Relaxed structures from a DFT study of interstitial H near the interface of amorphous Al2O3 on amorphous SiO2

They can include metastable forms and reference structures, such as a clean host or a free molecule. Learned potentials proposed many of the starting structures, and made any amorphous part.

A periodic cell (52 Al, 1 H, 148 O and 35 Si atoms, charge -1), relaxed in HSE06:
236
Lattice="11 0 0 0 11 0 0 0 24.3453" pbc="T T T"
Al 5.308 1.049 0.133
Al 2.401 8.202 0.113
O 2.907 6.311 0.197
Si 7.143 7.41 0.261
O 4.188 8.691 0.323
O 1.151 1.977 0.463
Si 8.925 5.137 0.454
O 4.109 2.287 0.586
Al 6.01 4.824 0.6
Al 0.88 0.221 0.737
O 2.284 10.134 0.683
Al 10.633 2.846 0.881
O 9.516 1.589 1.215
O 7.662 4.35 1.163
O 6.087 6.548 1.19
Al 9.853 7.722 1.249
O 8.107 8.306 1.254
Al 3.814 9.977 1.589
O 5.079 0.199 1.721
O 9.57 6.016 1.692
O 1.879 7.807 1.763
O 2.679 4.117 1.935
Al 2.432 6.037 1.979
O 5.462 4.173 2.116
Al 4.084 3.121 2.165
O 10.966 3.638 2.421
Al 8.505 1.299 2.548
O 0.604 10.851 2.495
O 10.516 8.542 2.577
O 7.464 10.88 2.725
Al 1.285 9.146 2.807
Al 7.395 9.138 2.803
Al 5.436 6.776 2.928
O 5.806 8.469 2.939
Al 7.129 4.131 3.017
O 7.082 2.297 3.103
Al 10.337 5.179 3.086
Al 5.87 0.93 3.212
O 3.72 6.42 3.224
O 3.069 9.848 3.171
Al 1.521 3.742 3.298
O 1.198 5.604 3.259
O 4.38 2.08 3.595
O 8.762 4.362 3.742
Al 0.316 0.882 3.886
O 1.648 2.019 3.888
O 9.594 1.384 3.958
O 6.395 5.649 3.968
O 8.374 8.489 4.089
O 10.03 6.353 4.34
Al 10.175 8.071 4.32
O 0.946 8.609 4.499
O 2.728 4.069 4.595
Al 3.839 10.317 4.661
O 5.515 10.902 4.655
Al 2.945 5.79 4.769
Al 3.16 2.359 5.001
Al 9.39 2.458 5.355
O 10.861 3.39 5.388
Al 9.058 5.257 5.372
O 0.226 10.939 5.451
O 2.977 0.562 5.595
O 3.521 8.858 5.621
O 4.348 5.769 5.838
Al 6.166 5.998 5.772
Al 7.861 8.28 5.789
Al 1.833 8.386 5.952
O 8.36 3.702 6.101
O 7.959 6.462 6.073
O 1.949 6.657 6.142
O 6.066 7.796 6.134
O 7.937 10.103 6.113
Al 6.461 0.087 6.205
O 9.806 8.411 6.185
Al 9.66 10.505 6.41
Al 1.569 0.193 6.575
O 6.523 1.715 6.62
O 9.481 1.313 6.699
O 3.535 2.956 6.742
O 10.267 5.534 6.725
Al 4.693 8.574 6.877
Al 10.95 3.979 7.006
O 6.057 4.639 7.022
Al 7.073 3.216 7.156
Al 4.294 4.593 7.262
O 5.563 10.047 7.25
O 1.655 9.558 7.351
Al 9.775 6.969 7.595
O 1.239 1.495 7.696
O 1.52 4.278 7.674
Al 1.803 5.996 7.825
Al 2.478 2.848 8.241
O 10.064 10.554 8.159
Al 10.473 1.371 8.297
O 3.497 5.918 8.343
O 10.109 3.164 8.371
O 0.422 6.997 8.469
O 8.731 8.167 8.519
O 3.971 8.788 8.519
O 8.688 5.748 8.76
O 7.329 3.346 8.96
O 4.224 3.693 9.015
Al 2.396 9.406 9.003
Al 5.672 9.644 8.987
Al 8.894 9.766 9.197
Al 8.95 4.098 9.327
O 7.278 10.426 9.321
Al 7.721 7.049 9.415
O 6.192 7.956 9.632
O 5.017 0.144 9.72
Al 5.81 3.692 9.85
O 1.907 2.759 9.934
O 2.385 10.875 9.965
Al 3.694 5.354 10.113
O 10.795 1.076 10.153
O 1.723 5.477 10.195
Al 0.648 6.901 10.238
O 1.868 8.231 10.305
O 5.605 5.327 10.419
Al 6.627 0.667 10.518
Al 1.542 1.267 10.787
O 9.495 9.905 10.804
O 8.252 1.248 10.915
O 9.706 4.187 10.893
O 5.893 2.433 11.115
O 7.761 6.792 11.146
O 3.978 6.891 11.116
Al 3.979 10.84 11.096
Si 9.618 0.449 11.175
Al 5.833 6.997 11.226
O 10.308 7.283 11.211
Al 1.506 3.983 11.281
Si 2.902 7.995 11.615
O 3.3 4.169 11.698
O 3.65 9.341 11.877
O 5.775 10.925 11.941
O 3.06 1.013 12.039
O 0.909 2.385 12.174
Si 9.033 7.103 12.156
O 7.544 4.001 12.293
Si 9.125 4.313 12.394
Si 6.397 2.963 12.62
O 0.888 4.959 12.627
O 10.15 0.647 12.687
O 1.986 7.382 12.777
O 5.989 7.755 12.812
O 9.227 5.774 13.052
O 8.552 8.268 13.166
Si 10.751 2.028 13.289
Si 3.667 4.025 13.291
O 9.705 3.218 13.398
O 5.267 3.847 13.365
Si 6.043 0.239 13.503
O 6.811 1.682 13.522
Si 1.631 5.994 13.578
Si 3.191 1.106 13.671
Si 7.053 8.407 13.82
O 3.06 2.685 13.999
O 3.054 5.312 14.062
O 6.831 10.008 14.139
O 4.596 0.498 14.176
O 2.057 0.182 14.346
O 0.122 1.75 14.826
O 0.694 6.432 14.798
O 7.028 7.714 15.283
Si 1.035 0.624 15.524
O 0.188 10.412 16.128
Si 0.019 6.514 16.242
O 9.818 5.447 16.458
O 10.425 7.995 16.511
O 1.915 1.304 16.669
Si 6.866 7.786 16.883
O 1.155 6.201 17.326
O 5.424 7.152 17.265
O 7.071 9.361 17.346
Si 10.711 9.382 17.281
O 8.146 1.142 17.596
O 7.844 6.713 17.595
O 1.566 3.655 17.695
Si 8.863 5.48 17.774
O 3.118 8.004 17.813
O 8.194 3.978 17.895
Si 1.793 2.112 18.041
O 9.428 9.942 18.068
Si 7.94 10.553 18.094
Si 1.853 5.127 18.283
O 3.445 5.464 18.266
Si 4.213 6.906 18.276
O 0.811 9.154 18.429
Si 8.01 2.496 18.558
O 3.103 10.335 18.81
O 0.617 1.428 18.946
O 3.177 1.954 18.861
Si 2.332 8.93 18.859
O 9.75 5.931 19.056
O 6.516 2.291 19.18
O 7.219 10.768 19.54
O 1.15 5.186 19.745
Si 3.332 0.611 19.755
O 9.052 2.431 19.811
O 4.683 7.155 19.817
Si 6.323 0.993 20.153
O 4.803 0.535 20.322
Si 10.703 5.644 20.343
O 2.41 8.216 20.314
Si 0.643 1.112 20.558
O 2.148 0.606 20.861
O 10.547 0.079 21.103
Si 3.688 7.527 21.058
Si 9.702 2.995 21.201
O 9.822 4.58 21.173
O 0.244 2.485 21.312
O 0.007 6.779 21.412
O 6.727 1.419 21.62
O 3.385 6.221 21.94
O 4.4 8.635 21.989
O 9.944 8.893 22.18
O 8.844 2.541 22.48
Si 9.991 10.457 22.514
Si 0.056 7.813 22.649
O 8.495 10.978 22.85
H 2.964 1.292 22.909
Si 7.745 1.407 22.858
O 1.565 8.279 22.953
O 2.521 4.055 23.217
Si 3.451 5.337 23.305
Si 5.073 9.148 23.339
O 5.181 10.716 23.398
O 6.479 8.345 23.516
O 4.999 4.919 23.593
O 10.898 10.686 23.796
Al 2.626 2.472 23.879
O 8.04 6.226 23.916
O 10.532 7.321 24.095
O 6.867 1.744 24.166
O 10.024 4.169 24.24

A periodic cell (52 Al, 148 O and 35 Si atoms), relaxed in r2SCAN:
235
Lattice="11 0 0 0 11 0 0 0 24.3453" pbc="T T T"
Al 5.388 0.979 0.007
Al 2.105 8.84 0.018
O 3.621 1.253 0.109
Al 2.48 2.576 0.073
O 3.854 9.28 0.147
O 0.838 1.938 0.239
Si 7.011 7.402 0.285
Si 8.896 5.266 0.418
O 3.09 6.007 0.377
Al 6.042 4.744 0.6
Al 10.473 2.924 0.764
O 1.755 10.405 0.808
Al 0.182 0.372 0.924
Al 9.822 7.884 1.105
O 9.574 1.489 1.242
O 7.714 4.385 1.195
O 6.039 6.477 1.246
O 8.029 8.346 1.184
Al 3.489 10.77 1.321
O 9.569 6.143 1.641
O 1.85 8.031 1.584
O 5.19 0.361 1.693
O 2.732 3.26 1.736
Al 2.447 6.437 1.909
O 5.478 4.042 2.092
O 10.921 3.599 2.336
O 10.529 8.622 2.472
Al 8.559 1.283 2.642
O 0.367 0.022 2.692
Al 1.268 9.403 2.687
O 7.542 10.868 2.749
Al 4.105 3.369 2.814
Al 7.443 9.129 2.801
O 1.323 5.484 2.925
Al 7.209 4.136 3.017
Al 10.375 5.229 2.957
Al 5.474 6.798 2.954
O 5.891 8.444 3.034
O 3.029 10.195 2.994
O 7.158 2.311 3.114
Al 1.549 3.631 3.053
Al 5.956 0.916 3.212
O 3.721 6.524 3.195
O 8.83 4.471 3.688
O 4.5 1.997 3.804
O 1.645 2.101 4.039
O 6.361 5.572 3.956
O 8.462 8.436 4.042
Al 0.274 1.001 4.112
O 9.546 1.437 4.083
O 3.067 4.068 4.157
Al 10.262 8.083 4.232
O 10.273 6.339 4.303
O 1.028 8.674 4.371
Al 3.876 10.327 4.531
O 5.582 10.832 4.619
Al 3.057 5.795 4.714
Al 3.184 2.259 5.07
Al 9.178 5.251 5.321
Al 9.343 2.384 5.546
O 10.857 3.246 5.515
O 3.579 8.836 5.481
O 3.012 0.499 5.614
O 0.238 10.945 5.56
Al 7.915 8.248 5.739
O 4.391 5.721 5.813
Al 6.232 5.963 5.772
Al 1.885 8.376 5.842
O 8.031 6.435 5.978
O 1.986 6.617 6.025
O 8.357 3.729 6.08
O 6.114 7.756 6.123
O 7.985 10.056 6.088
Al 6.513 0.063 6.168
O 9.887 8.387 6.157
O 6.576 1.716 6.538
Al 9.701 10.413 6.487
Al 1.624 0.14 6.637
O 3.472 3.03 6.664
O 10.332 5.509 6.705
O 9.431 1.223 6.847
Al 4.731 8.596 6.797
Al 10.961 3.944 7.081
O 6.086 4.644 7.051
Al 7.091 3.209 7.162
O 5.606 10.046 7.222
Al 4.322 4.592 7.277
O 1.722 9.475 7.308
Al 9.836 6.951 7.583
O 1.288 1.459 7.737
O 1.536 4.27 7.702
Al 1.83 5.992 7.757
O 10.163 10.454 8.222
Al 2.499 2.837 8.277
O 3.506 5.891 8.33
Al 10.512 1.306 8.375
O 10.128 3.114 8.418
O 0.477 6.98 8.442
O 8.774 8.122 8.51
O 4.013 8.75 8.453
O 8.723 5.69 8.737
O 7.34 3.3 8.963
O 4.229 3.611 8.957
Al 2.445 9.361 8.986
Al 5.717 9.604 8.957
Al 8.943 9.706 9.243
O 7.328 10.39 9.302
Al 8.965 4.05 9.37
Al 7.755 6.996 9.398
O 6.229 7.917 9.608
O 5.054 0.1 9.7
Al 5.804 3.642 9.841
O 2.427 10.843 9.945
O 1.908 2.726 9.96
Al 3.679 5.344 10.139
O 10.828 1.018 10.207
O 1.743 5.447 10.221
Al 0.681 6.873 10.228
O 1.903 8.204 10.286
O 5.591 5.283 10.389
Al 6.664 0.632 10.504
Al 1.58 1.222 10.825
O 8.284 1.224 10.921
O 9.782 4.146 10.91
O 9.496 9.859 10.865
O 5.899 2.395 11.106
O 7.779 6.73 11.131
O 4.003 6.877 11.107
Al 4.024 10.815 11.097
Si 9.634 0.407 11.23
Al 5.857 6.964 11.208
O 10.316 7.241 11.176
Al 1.499 3.945 11.304
Si 2.925 7.979 11.612
O 3.318 4.137 11.688
O 3.674 9.322 11.883
O 5.805 10.901 11.931
O 3.075 0.966 12.056
Si 9.052 7.062 12.148
O 0.931 2.34 12.217
O 7.59 3.964 12.235
Si 9.171 4.275 12.407
Si 6.431 2.945 12.601
O 10.156 0.61 12.745
O 0.899 4.918 12.653
O 1.988 7.354 12.747
O 6.007 7.75 12.779
O 9.257 5.742 13.055
O 8.57 8.225 13.159
Si 10.775 1.991 13.343
O 5.31 3.849 13.338
Si 3.705 4.011 13.283
O 9.722 3.183 13.432
Si 6.083 0.225 13.495
O 6.851 1.669 13.507
Si 1.656 5.973 13.573
Si 3.222 1.087 13.696
Si 7.067 8.39 13.804
O 3.105 2.673 14.003
O 3.092 5.307 14.044
O 6.884 9.998 14.121
O 4.638 0.479 14.174
O 2.108 0.183 14.429
O 0.726 6.441 14.781
O 0.15 1.719 14.884
O 6.982 7.708 15.27
Si 1.051 0.586 15.597
Si 0.023 6.473 16.213
O 0.212 10.34 16.151
O 9.82 5.396 16.37
O 10.394 7.938 16.495
O 1.86 1.222 16.819
Si 6.852 7.782 16.874
O 1.161 6.139 17.297
O 5.418 7.168 17.318
Si 10.704 9.305 17.291
O 7.077 9.355 17.352
O 7.837 6.679 17.528
O 8.216 1.111 17.571
Si 8.864 5.455 17.684
O 1.585 3.587 17.807
O 8.216 3.951 17.841
O 3.17 8.1 17.929
O 9.442 9.892 18.093
Si 7.971 10.534 18.095
Si 1.813 2.046 18.188
Si 1.853 5.101 18.302
O 3.432 5.488 18.286
Si 4.215 6.926 18.339
Si 8.026 2.476 18.506
O 0.754 8.999 18.466
O 3.238 1.888 18.939
O 9.775 5.946 18.936
O 6.5 2.255 19.049
Si 2.243 8.849 19.009
O 0.716 1.365 19.21
O 2.83 10.312 19.251
O 7.287 10.789 19.562
O 9.033 2.437 19.811
O 1.133 5.198 19.76
O 4.68 7.087 19.902
Si 3.341 0.641 19.973
Si 6.337 1.012 20.095
O 4.867 0.43 20.326
Si 10.664 5.69 20.261
O 2.306 7.958 20.363
Si 0.767 1.249 20.854
O 9.719 4.681 21.099
Si 3.646 7.426 21.12
O 2.331 0.958 21.227
Si 9.659 3.095 21.172
O 10.932 6.871 21.293
O 0.209 2.662 21.383
O 6.688 1.647 21.511
O 10.817 0.173 21.581
O 4.237 8.69 21.952
O 3.392 6.167 22.092
O 9.745 8.937 22.078
O 8.82 2.666 22.485
Si 10.897 7.875 22.532
Si 9.833 10.433 22.653
O 8.386 0.13 22.766
Si 7.663 1.573 22.767
O 1.365 8.473 22.878
O 5.555 10.71 23.196
O 2.652 3.841 23.277
Si 4.965 9.253 23.257
Si 3.534 5.18 23.387
O 5.098 4.735 23.553
O 6.157 8.205 23.591
O 7.913 6.252 23.892
O 10.4 7.285 23.955
O 6.793 1.958 24.087
O 9.97 4.281 24.174
O 10.376 10.285 24.172

A periodic cell (104 Al, 296 O and 70 Si atoms), relaxed in HSE06:
470
Lattice="11 11 0 -11 11 0 0 0 24.3453" pbc="T T T"
Al 2.372 8.417 0.055
Al -5.645 12.004 0.129
Al 5.355 12.004 0.129
Al 2.372 19.417 0.055
Al 2.497 2.907 0.152
O 2.873 6.339 0.215
Al 2.497 13.907 0.152
O 2.873 17.339 0.215
Si -3.884 7.418 0.267
Si 7.116 7.418 0.267
O 1.04 1.954 0.377
Si -2.118 5.152 0.425
O -6.827 8.717 0.361
O 4.173 8.717 0.361
O 1.04 12.954 0.377
Si -2.118 16.152 0.425
O -6.925 13.163 0.513
O 4.075 13.163 0.513
O -8.641 10.295 0.608
O 2.359 10.295 0.608
Al -5.015 15.825 0.6
Al 5.985 15.825 0.6
Al -10.145 11.219 0.768
Al 0.855 11.219 0.768
Al -0.491 2.805 0.86
Al -0.491 13.805 0.86
O -3.367 4.354 1.153
O -4.945 6.547 1.193
O 6.055 6.547 1.193
Al -1.159 7.758 1.238
O -1.546 12.52 1.203
O 9.454 12.52 1.203
O -3.367 15.354 1.153
Al -1.159 18.758 1.238
O -2.916 8.305 1.264
O 8.084 8.305 1.264
O -1.455 6.034 1.649
Al -7.182 10.026 1.61
Al 3.818 10.026 1.61
O -1.455 17.034 1.649
O 1.86 7.998 1.704
O -5.869 11.197 1.737
O 5.131 11.197 1.737
O 1.861 18.998 1.704
O 2.632 3.69 1.778
O 2.633 14.69 1.778
Al 2.382 6.32 1.946
Al 2.382 17.32 1.946
O -5.573 15.107 2.087
O 5.427 15.107 2.087
Al -6.834 13.944 2.188
Al 4.166 13.944 2.188
O -0.086 3.542 2.409
O -0.086 14.542 2.409
O -10.388 10.861 2.518
O 0.612 10.861 2.518
O -0.485 8.523 2.606
Al -2.497 12.263 2.582
Al 8.503 12.263 2.582
O -0.485 19.523 2.606
Al -3.594 9.093 2.845
Al 7.406 9.093 2.845
O -3.515 10.836 2.79
O 7.485 10.836 2.79
Al -5.571 6.774 2.932
Al 5.429 6.774 2.932
Al 1.252 9.189 2.883
Al 1.252 20.189 2.883
Al -3.877 4.109 3.006
Al -0.686 5.142 2.997
O 1.186 5.532 2.952
O -5.197 8.457 2.97
O 5.803 8.457 2.97
Al -3.877 15.109 3.006
Al -0.686 16.142 2.997
O 1.186 16.532 2.952
O -3.921 13.269 3.1
O 7.079 13.269 3.1
Al 1.513 3.685 3.203
O 3.683 6.435 3.194
O -7.936 9.876 3.184
O 3.064 9.876 3.184
Al 1.513 14.685 3.203
O 3.683 17.435 3.194
Al -5.08 11.861 3.263
Al 5.92 11.861 3.263
O -6.592 12.987 3.637
O 4.408 12.987 3.637
O -2.249 4.383 3.692
O -2.249 15.383 3.692
Al 0.314 0.875 3.93
O 1.646 1.999 3.907
O -4.641 5.607 3.934
Al 0.314 11.875 3.93
O 1.646 12.999 3.907
O -4.641 16.607 3.934
O -1.406 12.354 3.98
O 9.594 12.354 3.98
O -2.612 8.391 4.095
O 8.388 8.391 4.095
O -0.839 6.263 4.327
Al -0.807 7.991 4.339
O -0.839 17.263 4.327
Al -0.807 18.991 4.339
O 2.76 4.068 4.44
O 2.76 15.068 4.44
O 0.974 8.548 4.522
O 0.974 19.548 4.522
Al -7.141 10.287 4.691
Al 3.859 10.287 4.691
O -5.458 10.836 4.685
O 5.542 10.836 4.685
Al 3.031 5.751 4.787
Al 3.031 16.751 4.787
Al -7.852 13.337 4.995
Al 3.148 13.337 4.995
Al -1.873 5.187 5.349
Al -1.873 16.187 5.349
Al -1.594 2.378 5.414
O -0.138 3.332 5.408
Al -1.594 13.378 5.414
O -0.138 14.332 5.408
O -10.757 10.893 5.459
O 0.243 10.893 5.459
O -7.441 8.805 5.623
O 3.559 8.805 5.623
O -8.015 11.533 5.604
O 2.985 11.533 5.604
O 4.406 5.707 5.826
Al -4.781 5.938 5.764
Al -3.111 8.213 5.806
Al 7.889 8.213 5.806
O 4.406 16.707 5.826
Al -4.781 16.938 5.764
O -3.003 6.387 6.007
Al 1.873 8.327 5.975
O -3.003 17.387 6.007
Al 1.873 19.327 5.975
O -2.628 3.648 6.064
O 1.997 6.588 6.129
O -3.027 10.039 6.11
O 7.973 10.039 6.11
O -2.629 14.648 6.064
O 1.997 17.588 6.129
O -4.895 7.727 6.166
O 6.105 7.727 6.166
O -1.167 8.341 6.186
Al -4.497 11.03 6.227
Al 6.503 11.03 6.227
O -1.167 19.341 6.186
Al -1.311 10.432 6.44
Al 9.689 10.432 6.44
Al -9.412 11.148 6.591
Al 1.588 11.148 6.591
O -4.436 12.666 6.606
O 6.564 12.666 6.606
O -0.707 5.482 6.729
O -1.503 12.237 6.738
O 9.497 12.237 6.738
O -7.476 13.959 6.69
O 3.524 13.959 6.69
O -0.707 16.482 6.729
Al -6.27 8.524 6.895
Al 4.73 8.524 6.895
Al -0.025 3.929 7.024
Al -0.025 14.929 7.024
O -4.904 15.589 7.018
O 6.096 15.589 7.018
Al -3.892 14.167 7.156
Al 7.108 14.167 7.156
Al 4.337 4.546 7.27
O -5.401 9.995 7.262
O 5.599 9.995 7.262
Al 4.337 15.546 7.27
O -9.312 9.513 7.354
O 1.688 9.513 7.354
Al -1.187 6.911 7.617
Al -1.187 17.911 7.617
O 1.265 1.456 7.701
O 1.544 4.232 7.679
O 1.265 12.456 7.701
O 1.544 15.232 7.679
Al 1.839 5.942 7.849
Al 1.839 16.942 7.849
Al 2.512 2.808 8.246
O -0.887 10.485 8.18
O 10.113 10.485 8.18
Al 2.512 13.808 8.246
Al -0.494 1.315 8.329
O 3.543 5.87 8.332
Al -0.494 12.315 8.329
O 3.543 16.87 8.332
O -0.875 3.11 8.372
O -0.875 14.11 8.372
O 0.461 6.962 8.459
O -2.244 8.12 8.513
O -7.005 8.749 8.523
O 3.995 8.749 8.523
O 0.461 17.962 8.459
O -2.244 19.12 8.513
O -2.287 5.702 8.75
O -2.287 16.702 8.75
Al -8.57 9.384 9.016
Al 2.43 9.384 9.016
Al -5.296 9.605 9.003
Al 5.704 9.605 9.003
O -3.642 14.302 8.955
O 7.358 14.302 8.955
O -6.746 14.618 8.976
O 4.254 14.618 8.976
Al -2.073 9.713 9.221
Al 8.927 9.713 9.221
Al -2.023 4.053 9.336
O -3.687 10.386 9.326
O 7.313 10.386 9.326
Al -2.023 15.053 9.336
Al -3.257 7.002 9.41
Al -3.257 18.002 9.41
O -4.782 7.915 9.621
O 6.218 7.915 9.621
O -5.95 11.111 9.72
O 5.05 11.111 9.72
Al -5.169 14.65 9.835
Al 5.831 14.65 9.835
O 1.931 2.722 9.936
O 1.931 13.722 9.936
O -8.578 10.857 9.969
O 2.422 10.857 9.969
Al 3.719 5.33 10.121
Al 3.719 16.33 10.121
O -0.171 1.033 10.168
O 1.756 5.449 10.16
Al 0.679 6.874 10.238
O -0.171 12.033 10.168
O 1.756 16.449 10.16
Al 0.679 17.874 10.238
O 1.895 8.205 10.302
O 1.895 19.205 10.302
O -5.384 16.29 10.391
O 5.616 16.29 10.391
Al -4.339 11.639 10.517
Al 6.661 11.639 10.517
O -1.479 9.869 10.826
O 9.521 9.869 10.826
Al -9.425 12.236 10.81
Al 1.575 12.236 10.81
O -1.236 4.156 10.885
O -2.713 12.218 10.913
O 8.287 12.218 10.913
O -1.236 15.156 10.885
O -3.221 6.744 11.138
O 4.003 6.862 11.115
Al -6.983 10.824 11.11
Al 4.017 10.824 11.11
O -5.083 13.407 11.106
O 5.917 13.407 11.106
O -3.221 17.744 11.138
O 4.003 17.862 11.115
Al -5.143 6.966 11.217
Al 5.857 6.966 11.217
O -0.682 7.25 11.179
Si -1.353 11.414 11.193
Si 9.647 11.414 11.193
O -0.682 18.25 11.179
Al 1.524 3.954 11.269
Al 1.524 14.954 11.269
Si 2.932 7.974 11.613
Si 2.932 18.974 11.613
O 3.324 4.15 11.678
O 3.324 15.15 11.678
O -7.312 9.314 11.866
O 3.688 9.314 11.866
O -5.201 10.92 11.943
O 5.799 10.92 11.943
Si -1.946 7.071 12.143
O -7.925 11.969 12.07
O 3.075 11.969 12.07
Si -1.946 18.071 12.143
O 0.938 2.364 12.184
O -3.414 3.979 12.243
O 0.938 13.364 12.184
O -3.414 14.979 12.243
Si -1.833 4.287 12.383
Si -1.833 15.286 12.383
O 0.909 4.952 12.592
Si -4.569 13.959 12.601
Si 6.432 13.959 12.601
O 0.909 15.952 12.592
O -0.817 11.62 12.701
O 10.183 11.62 12.701
O 1.999 7.37 12.763
O -4.986 7.762 12.779
O 6.014 7.762 12.779
O 1.999 18.37 12.763
O -1.74 5.747 13.041
O -1.74 16.747 13.041
O -2.421 8.241 13.145
O -2.421 19.241 13.145
Si -0.219 2.005 13.301
Si 3.704 4.024 13.274
Si -0.219 13.005 13.301
O -5.693 14.863 13.33
O 5.307 14.863 13.33
Si 3.704 15.024 13.274
O -1.27 3.193 13.396
O -1.27 14.193 13.396
Si -4.912 11.242 13.501
Si 6.088 11.242 13.501
O -4.15 12.687 13.511
O 6.85 12.687 13.511
Si 1.644 5.979 13.558
Si 1.644 16.979 13.558
Si -7.762 12.102 13.701
Si 3.238 12.102 13.701
Si -3.92 8.408 13.79
Si 7.08 8.408 13.79
O 3.072 5.306 14.037
O -7.886 13.687 13.995
O 3.114 13.687 13.995
O 3.072 16.306 14.037
O -4.108 10.011 14.111
O 6.893 10.011 14.111
O -6.35 11.497 14.188
O 4.65 11.497 14.188
O -8.867 11.209 14.45
O 2.133 11.209 14.45
O 0.152 1.739 14.84
O 0.687 6.408 14.763
O 0.152 12.739 14.84
O 0.687 17.408 14.763
O -3.98 7.721 15.251
O 7.021 7.721 15.251
Si -9.939 11.642 15.585
Si 1.062 11.641 15.585
O 0.25 10.386 16.142
O 0.25 21.386 16.142
Si -0.007 6.53 16.195
Si -0.007 17.53 16.195
O -1.189 5.446 16.437
O -0.64 8.004 16.422
O -1.189 16.446 16.437
O -0.64 19.004 16.422
Si -4.138 7.839 16.845
Si 6.862 7.839 16.845
O -9.168 12.335 16.796
O 1.832 12.335 16.796
Si -0.304 9.349 17.246
Si -0.304 20.349 17.246
O 1.148 6.293 17.284
O -5.598 7.285 17.26
O 5.402 7.286 17.26
O -3.907 9.415 17.289
O 7.092 9.415 17.289
O 1.148 17.293 17.284
O -3.198 6.728 17.548
O -3.198 17.728 17.548
O -2.845 12.187 17.581
O 8.155 12.187 17.581
O 1.705 3.756 17.679
Si -2.154 5.523 17.744
O 1.705 14.757 17.679
Si -2.154 16.523 17.744
O -2.8 4.017 17.93
O -7.788 8.321 17.93
O 3.212 8.321 17.93
O -2.8 15.017 17.93
O -1.555 9.98 18.026
O 9.445 9.98 18.026
Si 1.872 2.228 18.115
Si -3.035 10.589 18.052
Si 7.964 10.589 18.052
Si 1.872 13.228 18.115
Si 1.86 5.249 18.262
O 3.418 5.689 18.288
Si -6.78 7.107 18.309
Si 4.22 7.108 18.309
Si 1.86 16.249 18.262
O 3.418 16.689 18.288
O 0.724 9 18.427
O 0.724 20 18.427
Si -2.985 13.523 18.563
Si 8.015 13.523 18.563
O -7.696 13.009 18.837
O 3.304 13.009 18.837
O -1.256 6.063 18.987
Si -8.79 8.998 18.991
Si 2.21 8.998 18.991
O -1.256 17.063 18.987
O 0.756 1.706 19.19
O -8.365 10.512 19.242
O 2.635 10.512 19.242
O 0.756 12.706 19.19
O -4.468 13.291 19.206
O 6.532 13.291 19.206
O -3.716 10.77 19.522
O 7.284 10.77 19.522
O 1.108 5.248 19.706
O 1.108 16.248 19.706
O -1.939 2.433 19.821
O -1.939 13.433 19.821
O -6.286 7.256 19.861
O 4.714 7.256 19.861
Si -7.666 11.79 19.902
Si 3.334 11.79 19.902
Si -4.66 11.954 20.122
Si 6.34 11.954 20.122
O -6.163 11.412 20.201
O 4.837 11.412 20.201
Si -0.337 5.739 20.279
Si -0.337 16.739 20.279
O 2.339 8.124 20.35
O 2.339 19.124 20.35
Si 0.806 1.396 20.796
Si 0.806 12.396 20.796
O -1.281 4.697 21.065
Si -7.34 7.52 21.071
Si 3.66 7.519 21.071
O -1.281 15.697 21.065
Si -1.416 3.126 21.202
O -8.609 12.225 21.17
O 2.391 12.225 21.17
Si -1.416 14.126 21.202
O -0.025 0.115 21.291
O -0.025 11.115 21.291
O -0.023 6.827 21.397
O -0.023 17.827 21.397
O 0.084 2.617 21.555
O -4.362 12.328 21.634
O 6.638 12.328 21.634
O 0.084 13.617 21.555
O 3.363 6.199 21.937
O 3.363 17.199 21.937
O -6.697 8.624 22.058
O 4.303 8.624 22.058
O -1.073 8.977 22.118
O -1.073 19.977 22.118
O -2.425 2.814 22.418
O -2.425 13.814 22.418
Si -0.89 10.512 22.537
Si 10.11 10.512 22.537
Si 0.003 7.869 22.615
Si 0.003 18.869 22.615
O -2.326 11.215 22.726
O 8.674 11.215 22.726
Si -3.284 12.502 22.802
Si 7.716 12.502 22.802
O 1.512 8.347 22.933
O 1.512 19.347 22.933
O 2.489 4.069 23.264
Si 3.421 5.368 23.318
O 2.489 15.069 23.264
Si 3.421 16.368 23.318
Si -5.956 9.153 23.356
Si 5.044 9.153 23.356
O -5.889 10.723 23.374
O 5.111 10.723 23.374
O -4.544 8.373 23.534
O 6.456 8.373 23.534
O -6.048 15.916 23.615
O 4.952 15.916 23.615
O -3.014 6.231 23.897
O -3.014 17.231 23.897
O -0.167 10.518 23.961
O -0.167 21.518 23.961
O -0.531 7.371 24.057
O -0.531 18.371 24.057
O -1.021 4.16 24.235
O -4.12 12.726 24.162
O 6.88 12.726 24.162
O -1.021 15.16 24.235
